Relaxed structures from a DFT study of CH2CHCH2 adsorbed on Mo(111)

They can include metastable forms and reference structures, such as a clean host or a free molecule. Learned potentials proposed many of the starting structures, and made any amorphous part.

A slab (C3H5Mo84), relaxed in rev-vdW-DF2 with the first 42 atoms held:
92
Lattice="11.7814 0 0 -5.8907 10.203 0 0 0 25" pbc="T T F"
Mo 9.257 0.486 6
Mo 1.683 1.943 6
Mo 5.891 3.401 6
Mo -1.683 4.859 6
Mo 2.525 6.316 6
Mo 6.732 7.774 6
Mo -0.841 9.231 6
Mo 6.732 0.972 6.909
Mo -0.841 2.429 6.909
Mo 3.366 3.887 6.909
Mo 7.574 5.344 6.909
Mo 0 6.802 6.909
Mo 4.208 8.26 6.909
Mo -3.366 9.717 6.909
Mo 0 0 7.818
Mo 4.208 1.458 7.818
Mo 8.415 2.915 7.818
Mo 0.842 4.373 7.818
Mo 5.049 5.83 7.818
Mo -2.525 7.288 7.818
Mo 1.683 8.745 7.818
Mo 9.257 0.486 8.727
Mo 1.683 1.943 8.727
Mo 5.891 3.401 8.727
Mo -1.683 4.859 8.727
Mo 2.525 6.316 8.727
Mo 6.732 7.774 8.727
Mo -0.841 9.231 8.727
Mo 6.732 0.972 9.636
Mo -0.841 2.429 9.636
Mo 3.366 3.887 9.636
Mo 7.574 5.344 9.636
Mo 0 6.802 9.636
Mo 4.208 8.26 9.636
Mo -3.366 9.717 9.636
Mo 0 0 10.545
Mo 4.208 1.458 10.545
Mo 8.415 2.915 10.545
Mo 0.842 4.373 10.545
Mo 5.049 5.83 10.545
Mo -2.525 7.288 10.545
Mo 1.683 8.745 10.545
Mo 9.257 0.488 11.465
Mo 1.683 1.948 11.46
Mo 5.885 3.4 11.464
Mo -1.679 4.861 11.47
Mo 2.519 6.316 11.466
Mo 6.734 7.776 11.46
Mo -0.84 9.225 11.473
Mo 6.729 0.962 12.399
Mo -0.834 2.432 12.386
Mo 3.359 3.883 12.39
Mo 7.576 5.342 12.389
Mo -0.006 6.805 12.405
Mo 4.198 8.257 12.384
Mo -3.362 9.706 12.394
Mo 11.777 0.004 13.284
Mo 4.203 1.459 13.298
Mo 8.407 2.912 13.289
Mo 0.826 4.402 13.326
Mo 5.047 5.825 13.288
Mo -2.498 7.283 13.308
Mo 1.659 8.722 13.302
Mo -1.682 4.85 14.237
Mo 2.516 6.299 14.231
Mo 6.712 7.784 14.246
Mo 9.256 0.502 14.256
Mo 1.679 1.934 14.251
Mo 5.88 3.403 14.27
Mo -0.856 9.245 14.274
Mo 6.727 0.962 15.027
Mo -0.83 2.438 15.026
Mo 3.346 3.886 15.029
Mo 7.574 5.345 15.003
Mo 4.193 8.255 14.995
Mo -3.377 9.707 15.024
Mo 0 6.791 15.269
Mo 11.767 0 15.738
Mo 4.185 1.465 15.746
Mo 8.401 2.893 15.734
Mo 5.062 5.833 15.734
Mo 0.886 4.236 15.833
Mo -2.6 7.269 15.788
Mo 1.73 8.759 15.782
C 0.238 6.097 17.315
C -1.187 6.46 17.383
C 1.126 7.272 17.404
H -1.862 5.612 17.586
H 2.179 7.024 17.614
H 0.57 5.137 17.808
H -1.384 7.329 18.047
H 0.735 8.059 18.082

A slab (C3H5Mo84), relaxed in rev-vdW-DF2 with the first 42 atoms held:
92
Lattice="11.7814 0 0 -5.8907 10.203 0 0 0 25" pbc="T T F"
Mo 9.257 0.486 6
Mo 1.683 1.943 6
Mo 5.891 3.401 6
Mo -1.683 4.859 6
Mo 2.525 6.316 6
Mo 6.732 7.774 6
Mo -0.841 9.231 6
Mo 6.732 0.972 6.909
Mo -0.841 2.429 6.909
Mo 3.366 3.887 6.909
Mo 7.574 5.344 6.909
Mo 0 6.802 6.909
Mo 4.208 8.26 6.909
Mo -3.366 9.717 6.909
Mo 0 0 7.818
Mo 4.208 1.458 7.818
Mo 8.415 2.915 7.818
Mo 0.842 4.373 7.818
Mo 5.049 5.83 7.818
Mo -2.525 7.288 7.818
Mo 1.683 8.745 7.818
Mo 9.257 0.486 8.727
Mo 1.683 1.943 8.727
Mo 5.891 3.401 8.727
Mo -1.683 4.859 8.727
Mo 2.525 6.316 8.727
Mo 6.732 7.774 8.727
Mo -0.841 9.231 8.727
Mo 6.732 0.972 9.636
Mo -0.841 2.429 9.636
Mo 3.366 3.887 9.636
Mo 7.574 5.344 9.636
Mo 0 6.802 9.636
Mo 4.208 8.26 9.636
Mo -3.366 9.717 9.636
Mo 0 0 10.545
Mo 4.208 1.458 10.545
Mo 8.415 2.915 10.545
Mo 0.842 4.373 10.545
Mo 5.049 5.83 10.545
Mo -2.525 7.288 10.545
Mo 1.683 8.745 10.545
Mo 9.261 0.49 11.462
Mo 1.682 1.944 11.463
Mo 5.89 3.402 11.466
Mo -1.68 4.862 11.471
Mo 2.523 6.308 11.465
Mo 6.733 7.775 11.468
Mo -0.848 9.232 11.465
Mo 6.732 0.963 12.391
Mo -0.837 2.43 12.396
Mo 3.357 3.886 12.398
Mo 7.573 5.343 12.401
Mo 0 6.804 12.363
Mo 4.196 8.257 12.394
Mo -3.368 9.707 12.392
Mo 4.21 1.463 13.294
Mo 8.405 2.907 13.293
Mo 0.831 4.387 13.303
Mo 5.043 5.831 13.29
Mo -2.495 7.281 13.312
Mo 1.662 8.732 13.251
Mo 5.887 10.199 13.288
Mo -0.83 9.232 14.235
Mo 9.236 0.466 14.264
Mo 1.68 1.934 14.269
Mo 5.882 3.406 14.281
Mo -1.685 4.853 14.258
Mo 2.498 6.34 14.256
Mo 6.74 7.771 14.287
Mo 6.731 0.942 15.027
Mo -0.842 2.431 15.015
Mo 3.338 3.894 15.025
Mo 7.581 5.334 15.025
Mo 4.17 8.266 15.02
Mo -3.353 9.72 15.017
Mo 0.049 6.786 15.146
Mo 4.194 1.461 15.742
Mo 8.397 2.897 15.738
Mo 5.043 5.839 15.727
Mo 5.881 10.194 15.733
Mo 0.837 4.338 15.792
Mo -2.616 7.311 15.757
Mo 1.7 8.791 15.88
C 0.238 6.034 17.344
C 0.243 7.49 17.527
H -0.661 5.543 17.749
H 1.171 5.577 17.75
H -0.738 7.967 17.669
C 1.367 8.26 17.979
H 2.256 7.719 18.325
H 1.156 9.195 18.509

A slab (C3H5Mo84), relaxed in rev-vdW-DF2 with the first 42 atoms held:
92
Lattice="11.7814 0 0 -5.8907 10.203 0 0 0 25" pbc="T T F"
Mo 9.257 0.486 6
Mo 1.683 1.943 6
Mo 5.891 3.401 6
Mo -1.683 4.859 6
Mo 2.525 6.316 6
Mo 6.732 7.774 6
Mo -0.841 9.231 6
Mo 6.732 0.972 6.909
Mo -0.841 2.429 6.909
Mo 3.366 3.887 6.909
Mo 7.574 5.344 6.909
Mo 0 6.802 6.909
Mo 4.208 8.26 6.909
Mo -3.366 9.717 6.909
Mo 0 0 7.818
Mo 4.208 1.458 7.818
Mo 8.415 2.915 7.818
Mo 0.842 4.373 7.818
Mo 5.049 5.83 7.818
Mo -2.525 7.288 7.818
Mo 1.683 8.745 7.818
Mo 9.257 0.486 8.727
Mo 1.683 1.943 8.727
Mo 5.891 3.401 8.727
Mo -1.683 4.859 8.727
Mo 2.525 6.316 8.727
Mo 6.732 7.774 8.727
Mo -0.841 9.231 8.727
Mo 6.732 0.972 9.636
Mo -0.841 2.429 9.636
Mo 3.366 3.887 9.636
Mo 7.574 5.344 9.636
Mo 0 6.802 9.636
Mo 4.208 8.26 9.636
Mo -3.366 9.717 9.636
Mo 0 0 10.545
Mo 4.208 1.458 10.545
Mo 8.415 2.915 10.545
Mo 0.842 4.373 10.545
Mo 5.049 5.83 10.545
Mo -2.525 7.288 10.545
Mo 1.683 8.745 10.545
Mo 9.262 0.491 11.462
Mo 1.682 1.947 11.468
Mo 5.892 3.399 11.466
Mo -1.68 4.863 11.471
Mo 2.527 6.311 11.463
Mo 6.731 7.775 11.462
Mo -0.851 9.227 11.466
Mo 6.732 0.956 12.393
Mo -0.839 2.43 12.395
Mo 3.365 3.879 12.396
Mo 7.575 5.343 12.398
Mo 0.005 6.802 12.366
Mo 4.199 8.257 12.389
Mo -3.365 9.708 12.397
Mo 11.776 -0.001 13.29
Mo 4.204 1.454 13.295
Mo 8.403 2.912 13.291
Mo 0.826 4.407 13.312
Mo 5.049 5.831 13.291
Mo -2.514 7.285 13.304
Mo 1.672 8.725 13.25
Mo 2.522 6.331 14.237
Mo 9.237 0.469 14.265
Mo 1.672 1.948 14.282
Mo 5.881 3.401 14.283
Mo -1.696 4.864 14.259
Mo 6.723 7.773 14.264
Mo -0.821 9.213 14.252
Mo 6.737 0.938 15.023
Mo -0.855 2.436 15.014
Mo 3.358 3.9 15.02
Mo 7.577 5.35 15.024
Mo 4.176 8.263 15.023
Mo -3.364 9.696 15.023
Mo -0.021 6.854 15.148
Mo 4.193 1.451 15.73
Mo 8.407 2.892 15.736
Mo 5.054 5.828 15.739
Mo 5.874 10.2 15.735
Mo 0.868 4.293 15.756
Mo -2.561 7.282 15.795
Mo 1.713 8.782 15.88
C -0.81 6.957 17.345
C 0.627 7.189 17.535
H 1.245 6.294 17.695
H -1.405 7.817 17.738
H -1.163 6.003 17.766
C 1.208 8.424 17.98
H 0.532 9.222 18.309
H 2.16 8.367 18.521

A slab (C3H5Mo84), relaxed in rev-vdW-DF2 with the first 42 atoms held:
92
Lattice="11.7814 0 0 -5.8907 10.203 0 0 0 25" pbc="T T F"
Mo 9.257 0.486 6
Mo 1.683 1.943 6
Mo 5.891 3.401 6
Mo -1.683 4.859 6
Mo 2.525 6.316 6
Mo 6.732 7.774 6
Mo -0.841 9.231 6
Mo 6.732 0.972 6.909
Mo -0.841 2.429 6.909
Mo 3.366 3.887 6.909
Mo 7.574 5.344 6.909
Mo 0 6.802 6.909
Mo 4.208 8.26 6.909
Mo -3.366 9.717 6.909
Mo 0 0 7.818
Mo 4.208 1.458 7.818
Mo 8.415 2.915 7.818
Mo 0.842 4.373 7.818
Mo 5.049 5.83 7.818
Mo -2.525 7.288 7.818
Mo 1.683 8.745 7.818
Mo 9.257 0.486 8.727
Mo 1.683 1.943 8.727
Mo 5.891 3.401 8.727
Mo -1.683 4.859 8.727
Mo 2.525 6.316 8.727
Mo 6.732 7.774 8.727
Mo -0.841 9.231 8.727
Mo 6.732 0.972 9.636
Mo -0.841 2.429 9.636
Mo 3.366 3.887 9.636
Mo 7.574 5.344 9.636
Mo 0 6.802 9.636
Mo 4.208 8.26 9.636
Mo -3.366 9.717 9.636
Mo 0 0 10.545
Mo 4.208 1.458 10.545
Mo 8.415 2.915 10.545
Mo 0.842 4.373 10.545
Mo 5.049 5.83 10.545
Mo -2.525 7.288 10.545
Mo 1.683 8.745 10.545
Mo 9.26 0.487 11.469
Mo 1.685 1.935 11.462
Mo 5.885 3.402 11.469
Mo -1.688 4.858 11.453
Mo 2.529 6.325 11.462
Mo 6.731 7.774 11.467
Mo -0.836 9.233 11.469
Mo 6.734 0.973 12.408
Mo -0.834 2.418 12.36
Mo 3.355 3.885 12.405
Mo 7.564 5.34 12.381
Mo 0.008 6.803 12.357
Mo 4.206 8.258 12.397
Mo -3.364 9.707 12.405
Mo 0.837 4.37 13.243
Mo -0.001 0.013 13.3
Mo 4.199 1.464 13.307
Mo 8.422 2.905 13.293
Mo 5.04 5.82 13.299
Mo -2.509 7.291 13.291
Mo 1.666 8.74 13.301
Mo -1.689 4.854 14.131
Mo 9.25 0.489 14.279
Mo 1.673 1.969 14.272
Mo 5.886 3.395 14.289
Mo 2.502 6.294 14.268
Mo 6.734 7.776 14.284
Mo -0.851 9.22 14.278
Mo 6.731 0.981 15.04
Mo 3.303 3.897 15.05
Mo 7.584 5.342 15.013
Mo 4.198 8.254 15.016
Mo -3.368 9.703 15.034
Mo -0.834 2.448 15.067
Mo -0.003 6.772 15.065
Mo 4.194 1.459 15.746
Mo 5.029 5.825 15.739
Mo 1.711 8.78 15.746
Mo 5.907 10.155 15.747
Mo 8.423 2.959 15.77
Mo -2.536 7.229 15.771
Mo 0.693 4.402 15.892
C -1.096 3.435 17.273
H 9.591 3.768 17.322
H -1.761 6.046 17.325
C -0.62 5.96 17.273
C -0.29 4.59 17.745
H -0.957 2.558 17.916
H -0.171 6.725 17.918
H 0.312 4.477 18.654
